Relaxed surfaces of Fe3Sn (P63/mmc)

Miller indices refer to the conventional cell with roughly a = 5.4 Å, c = 4.4 Å. A slab's termination, or an adsorbate's site, needn't be the most stable one. Unless it was free, the lattice is the bulk crystal's, which may come from another functional.

A (0001) slab (12 Fe and 4 Sn atoms, net moment 30.1 μB), relaxed in RPBE:
16
Lattice="5.5375 0 0 -2.7687 4.7956 0 0 0 20.8082" pbc="T T F"
Sn 2.769 1.599 6.79
Fe 0 1.489 7.223
Fe -1.479 4.051 7.223
Fe 1.479 4.051 7.223
Fe 1.262 0.729 9.272
Fe 4.275 0.729 9.272
Fe 2.769 3.338 9.272
Sn 0 3.197 9.377
Sn 2.769 1.599 11.432
Fe 0 1.458 11.536
Fe -1.506 4.067 11.536
Fe 1.506 4.067 11.536
Fe 1.29 0.745 13.585
Fe 4.248 0.745 13.585
Fe 2.769 3.306 13.585
Sn 0 3.197 14.018

A (0001) slab with CO2H added as an adsorbate (1 C, 36 Fe, 1 H, 2 O and 12 Sn atoms, net moment 89.6 μB), relaxed in RPBE with the first 24 atoms held:
52
Lattice="0 9.5912 0 -8.3062 4.7956 0 0 0 20.8082" pbc="T T F"
Sn -2.769 1.599 5.54
Sn -5.537 6.394 5.54
Sn 0 6.394 5.54
Fe 0 1.489 5.973
Fe -7.017 4.051 5.973
Fe -4.058 4.051 5.973
Fe -1.479 4.051 5.973
Fe -2.769 6.285 5.973
Fe -6.827 8.847 5.973
Fe -4.248 8.847 5.973
Fe -1.29 8.847 5.973
Fe -5.537 11.08 5.973
Fe -1.262 0.729 8.022
Fe -2.769 3.338 8.022
Fe -7.044 5.524 8.022
Fe -4.031 5.524 8.022
Fe -1.506 5.524 8.022
Fe -5.537 8.134 8.022
Fe 0 8.134 8.022
Fe -6.8 10.32 8.022
Fe -4.275 10.32 8.022
Sn -5.537 3.197 8.127
Sn 0 3.197 8.127
Sn -2.769 7.993 8.127
Sn -2.751 1.588 10.234
Sn -5.524 6.399 10.17
Sn -8.304 11.175 10.17
Fe -0.003 1.465 10.259
Fe -1.518 4.039 10.304
Fe -7.077 4.085 10.257
Fe -4.026 4.052 10.307
Fe -2.763 6.231 10.271
Fe -6.778 8.868 10.272
Fe -4.258 8.886 10.304
Fe -1.27 8.861 10.259
Fe -5.522 11.052 10.307
Fe -4.078 5.527 12.335
Fe -1.479 5.508 12.319
Fe -7.013 5.586 12.293
Fe -5.51 8.118 12.319
Fe -0.039 8.076 12.293
Fe -6.826 10.359 12.335
Fe -1.17 0.675 12.41
Fe -2.833 3.325 12.432
Fe -4.297 10.381 12.432
Sn -5.661 3.268 12.689
Sn -8.269 8.006 12.668
Sn -2.762 7.953 12.667
O -3.159 11.411 14.047
C -2.036 1.176 14.057
H -0.74 0.437 15.199
O -1.584 0.921 15.307

A (0001) slab with CO2H added as an adsorbate (1 C, 36 Fe, 1 H, 2 O and 12 Sn atoms, net moment 90.8 μB), relaxed in RPBE with the first 24 atoms held:
52
Lattice="0 9.5912 0 -8.3062 4.7956 0 0 0 20.8082" pbc="T T F"
Sn -2.769 1.599 5.54
Sn -5.537 6.394 5.54
Sn 0 6.394 5.54
Fe 0 1.489 5.973
Fe -7.017 4.051 5.973
Fe -4.058 4.051 5.973
Fe -1.479 4.051 5.973
Fe -2.769 6.285 5.973
Fe -6.827 8.847 5.973
Fe -4.248 8.847 5.973
Fe -1.29 8.847 5.973
Fe -5.537 11.08 5.973
Fe -1.262 0.729 8.022
Fe -2.769 3.338 8.022
Fe -7.044 5.524 8.022
Fe -4.031 5.524 8.022
Fe -1.506 5.524 8.022
Fe -5.537 8.134 8.022
Fe 0 8.134 8.022
Fe -6.8 10.32 8.022
Fe -4.275 10.32 8.022
Sn -5.537 3.197 8.127
Sn 0 3.197 8.127
Sn -2.769 7.993 8.127
Sn -2.733 1.59 10.224
Sn -5.573 6.386 10.224
Sn 0 6.411 10.155
Fe -7.018 4.056 10.304
Fe -4.031 4.06 10.255
Fe -1.522 4.101 10.25
Fe -2.794 6.269 10.262
Fe -6.785 8.897 10.25
Fe -4.276 8.856 10.255
Fe -1.289 8.852 10.304
Fe -5.512 11.064 10.262
Fe 0 1.38 10.411
Fe -2.741 3.372 12.299
Fe -4.044 5.515 12.312
Fe -1.486 5.616 12.287
Fe -5.566 8.168 12.299
Fe 0 8.167 12.284
Fe -4.262 10.311 12.313
Fe -6.82 10.411 12.287
Fe -1.312 0.805 12.612
Sn 0 3.351 12.634
Fe -6.994 5.601 12.612
Sn -5.488 3.176 12.699
Sn -2.819 7.972 12.699
O -1.134 0.738 14.645
O -7.17 5.535 14.644
C -8.305 5.529 15.219
H -8.305 5.52 16.324

A (0001) slab with CO2H added as an adsorbate (1 C, 36 Fe, 1 H, 2 O and 12 Sn atoms, net moment 90.3 μB), relaxed in RPBE with the first 24 atoms held:
52
Lattice="0 9.5912 0 -8.3062 4.7956 0 0 0 20.8082" pbc="T T F"
Sn -2.769 1.599 5.54
Sn -5.537 6.394 5.54
Sn 0 6.394 5.54
Fe 0 1.489 5.973
Fe -7.017 4.051 5.973
Fe -4.058 4.051 5.973
Fe -1.479 4.051 5.973
Fe -2.769 6.285 5.973
Fe -6.827 8.847 5.973
Fe -4.248 8.847 5.973
Fe -1.29 8.847 5.973
Fe -5.537 11.08 5.973
Fe -1.262 0.729 8.022
Fe -2.769 3.338 8.022
Fe -7.044 5.524 8.022
Fe -4.031 5.524 8.022
Fe -1.506 5.524 8.022
Fe -5.537 8.134 8.022
Fe 0 8.134 8.022
Fe -6.8 10.32 8.022
Fe -4.275 10.32 8.022
Sn -5.537 3.197 8.127
Sn 0 3.197 8.127
Sn -2.769 7.993 8.127
Sn -5.558 6.401 10.148
Sn -8.286 11.197 10.148
Sn -2.769 1.625 10.244
Fe -0.03 1.461 10.293
Fe -4.04 4.049 10.297
Fe -1.498 4.049 10.297
Fe -2.769 6.183 10.262
Fe -6.78 8.869 10.271
Fe -4.264 8.882 10.304
Fe -1.274 8.882 10.304
Fe -5.507 11.052 10.293
Fe -7.064 13.665 10.271
Fe -7.059 5.541 12.306
Fe -4.178 5.55 12.279
Fe -1.359 5.55 12.279
Fe -5.5 8.075 12.323
Fe -0.038 8.075 12.323
Fe -6.784 10.336 12.306
Fe -4.241 10.283 12.43
Fe -1.297 10.285 12.432
Fe -2.769 3.508 12.479
Sn -2.769 7.837 12.661
Sn -8.231 8.007 12.668
Sn -5.613 12.803 12.669
O -2.759 10.564 14.131
O -2.771 3.198 14.556
C -2.766 1.998 14.919
H -2.765 1.778 16.004

A (0001) slab with CO2H added as an adsorbate (1 C, 36 Fe, 1 H, 2 O and 12 Sn atoms, net moment 90.5 μB), relaxed in RPBE with the first 24 atoms held:
52
Lattice="0 9.5912 0 -8.3062 4.7956 0 0 0 20.8082" pbc="T T F"
Sn -2.769 1.599 5.54
Sn -5.537 6.394 5.54
Sn 0 6.394 5.54
Fe 0 1.489 5.973
Fe -7.017 4.051 5.973
Fe -4.058 4.051 5.973
Fe -1.479 4.051 5.973
Fe -2.769 6.285 5.973
Fe -6.827 8.847 5.973
Fe -4.248 8.847 5.973
Fe -1.29 8.847 5.973
Fe -5.537 11.08 5.973
Fe -1.262 0.729 8.022
Fe -2.769 3.338 8.022
Fe -7.044 5.524 8.022
Fe -4.031 5.524 8.022
Fe -1.506 5.524 8.022
Fe -5.537 8.134 8.022
Fe 0 8.134 8.022
Fe -6.8 10.32 8.022
Fe -4.275 10.32 8.022
Sn -5.537 3.197 8.127
Sn 0 3.197 8.127
Sn -2.769 7.993 8.127
Sn -2.766 1.6 10.166
Sn -5.536 6.398 10.166
Sn -0.002 6.394 10.194
Fe -3.993 4.09 10.279
Fe -1.484 4.077 10.301
Fe -8.303 6.211 10.279
Fe -2.75 6.266 10.3
Fe -1.265 8.841 10.293
Fe -6.823 8.872 10.295
Fe -4.314 8.89 10.276
Fe -5.554 11.069 10.293
Fe -7.035 13.636 10.293
Fe -2.727 3.281 12.319
Fe -6.973 5.522 12.322
Fe -4.063 5.592 12.319
Fe -5.575 8.087 12.32
Fe -1.323 10.315 12.32
Fe -4.244 10.386 12.321
Fe -1.54 5.51 12.417
Fe -6.755 10.312 12.385
Fe -8.295 12.975 12.383
Sn -5.447 3.252 12.713
Sn -8.302 7.896 12.708
Sn -2.855 8.05 12.704
O -0.031 6.384 13.675
C -0.104 6.385 15.033
H -7.531 11.672 15.501
O -1.025 5.908 15.662

A (0001) slab (36 Fe and 12 Sn atoms, net moment 90.8 μB), relaxed in RPBE with the first 24 atoms held:
48
Lattice="0 9.5912 0 -8.3062 4.7956 0 0 0 20.8082" pbc="T T F"
Sn -2.769 1.599 5.54
Sn -5.537 6.394 5.54
Sn 0 6.394 5.54
Fe 0 1.489 5.973
Fe -7.017 4.051 5.973
Fe -4.058 4.051 5.973
Fe -1.479 4.051 5.973
Fe -2.769 6.285 5.973
Fe -6.827 8.847 5.973
Fe -4.248 8.847 5.973
Fe -1.29 8.847 5.973
Fe -5.537 11.08 5.973
Fe -1.262 0.729 8.022
Fe -2.769 3.338 8.022
Fe -7.044 5.524 8.022
Fe -4.031 5.524 8.022
Fe -1.506 5.524 8.022
Fe -5.537 8.134 8.022
Fe 0 8.134 8.022
Fe -6.8 10.32 8.022
Fe -4.275 10.32 8.022
Sn -5.537 3.197 8.127
Sn 0 3.197 8.127
Sn -2.769 7.993 8.127
Sn -2.768 1.601 10.181
Sn -5.538 6.397 10.181
Sn 0 6.395 10.182
Fe 0 1.458 10.283
Fe -7.043 4.067 10.29
Fe -4.034 4.07 10.292
Fe -1.51 4.071 10.283
Fe -2.771 6.258 10.293
Fe -6.796 8.867 10.283
Fe -4.272 8.865 10.292
Fe -1.263 8.863 10.29
Fe -5.536 11.054 10.293
Fe -2.769 3.308 12.335
Fe -7.017 5.539 12.333
Fe -4.064 5.545 12.338
Fe -1.482 5.54 12.336
Fe -5.537 8.104 12.334
Fe 0 8.097 12.338
Fe -6.825 10.335 12.336
Fe -4.242 10.341 12.338
Fe -1.289 10.334 12.334
Sn -5.537 3.198 12.76
Sn 0 3.197 12.757
Sn -2.769 7.994 12.76
